Relaxed crystal structures

MgAl2S4 (Pnma), relaxed in HSE06:
{"group": "Pnma", "cell": {"a": 12.55, "b": 7.226, "c": 5.915}, "sites": [["Mg", "4c", 0.2347, 0.25, 0.4977], ["Al", "4a", 0, 0, 0], ["Al", "4c", 0.4151, 0.25, 0.9099], ["S", "4c", 0.0738, 0.25, 0.7715], ["S", "4c", 0.4161, 0.25, 0.2876], ["S", "8d", 0.1577, 0.5049, 0.2389]]}

CaYAlO4 (Cmc21), relaxed in HSE06:
{"group": "Cmc2_1", "cell": {"a": 5.139, "b": 11.725, "c": 5.213}, "sites": [["Al", "4a", 0, 0.2462, 0], ["Y", "4a", 0, 0.6109, 0.0138], ["Ca", "4a", 0, 0.8959, 0.9909], ["O", "4a", 0, 0.4238, 0.9485], ["O", "4a", 0, 0.0851, 0.0322], ["O", "8b", 0.2486, 0.2617, 0.2499]]}

MgAl2O4 (R3m), relaxed in HSE06:
{"group": "R3m", "cell": {"a": 11.41, "c": 14.039}, "sites": [["Al", "3a", 0, 0, 0.125], ["Mg", "9b", 0.1666, 0.8334, 0.4587], ["Mg", "3a", 0, 0, 0.8781], ["Mg", "9b", 0.8334, 0.1666, 0.5441], ["Mg", "3a", 0, 0, 0.5012], ["Al", "9b", 0.8332, 0.1668, 0.1695], ["Al", "9b", 0.9163, 0.0837, 0.3335], ["Al", "9b", 0.083, 0.917, 0.6694], ["Al", "18c", 0.4154, 0.3318, 0.3344], ["O", "3a", 0, 0, 0.2519], ["O", "9b", 0.1684, 0.8316, 0.5998], ["O", "9b", 0.9143, 0.0857, 0.0825], ["O", "9b", 0.077, 0.923, 0.4025], ["O", "18c", 0.0688, 0.6447, 0.4154], ["O", "3a", 0, 0, 0.7418], ["O", "9b", 0.8331, 0.1669, 0.4046], ["O", "9b", 0.0921, 0.9079, 0.9237], ["O", "9b", 0.9223, 0.0777, 0.5984], ["O", "18c", 0.9272, 0.3529, 0.588]]}

MgAl2O4 (Cmm2), relaxed in HSE06:
{"group": "Cmm2", "cell": {"a": 11.409, "b": 11.377, "c": 8.124}, "sites": [["Al", "4d", 0.2497, 0, 0.125], ["Mg", "4e", 0, 0.251, 0.6257], ["Mg", "2a", 0, 0, 0.88], ["Mg", "2b", 0, 0.5, 0.8813], ["Mg", "4c", 0.25, 0.25, 0.3802], ["Mg", "4d", 0.1251, 0, 0.5025], ["Al", "4d", 0.3745, 0, 0.5067], ["Al", "8f", 0.123, 0.25, 0.0054], ["Al", "4e", 0, 0.1265, 0.2507], ["Al", "4e", 0, 0.3726, 0.2507], ["Al", "8f", 0.2509, 0.1237, 0.7514], ["O", "4d", 0.1168, 0, 0.2394], ["O", "4d", 0.3812, 0, 0.2524], ["O", "8f", 0.252, 0.1326, 1.0014], ["O", "8f", 0.1393, 0.2494, 0.776], ["O", "4e", 0, 0.1217, 0.4739], ["O", "4e", 0, 0.3913, 0.4804], ["O", "4d", 0.1436, 0, 0.7552], ["O", "4e", 0, 0.1405, 0.0158], ["O", "4d", 0.3648, 0, 0.7433], ["O", "4e", 0, 0.3623, 0.018], ["O", "8f", 0.1128, 0.2513, 0.2356], ["O", "8f", 0.2614, 0.1163, 0.5226]]}

LuBeAlO4 (Pnma), relaxed in HSE06:
{"group": "Pnma", "cell": {"a": 10.411, "b": 5.901, "c": 4.611}, "sites": [["Al", "4a", 0, 0, 0], ["Lu", "4c", 0.2762, 0.25, 0.9796], ["Be", "4c", 0.0775, 0.25, 0.4123], ["O", "4c", 0.0753, 0.25, 0.7578], ["O", "4c", 0.4384, 0.25, 0.2784], ["O", "8d", 0.1439, 0.031, 0.2458]]}
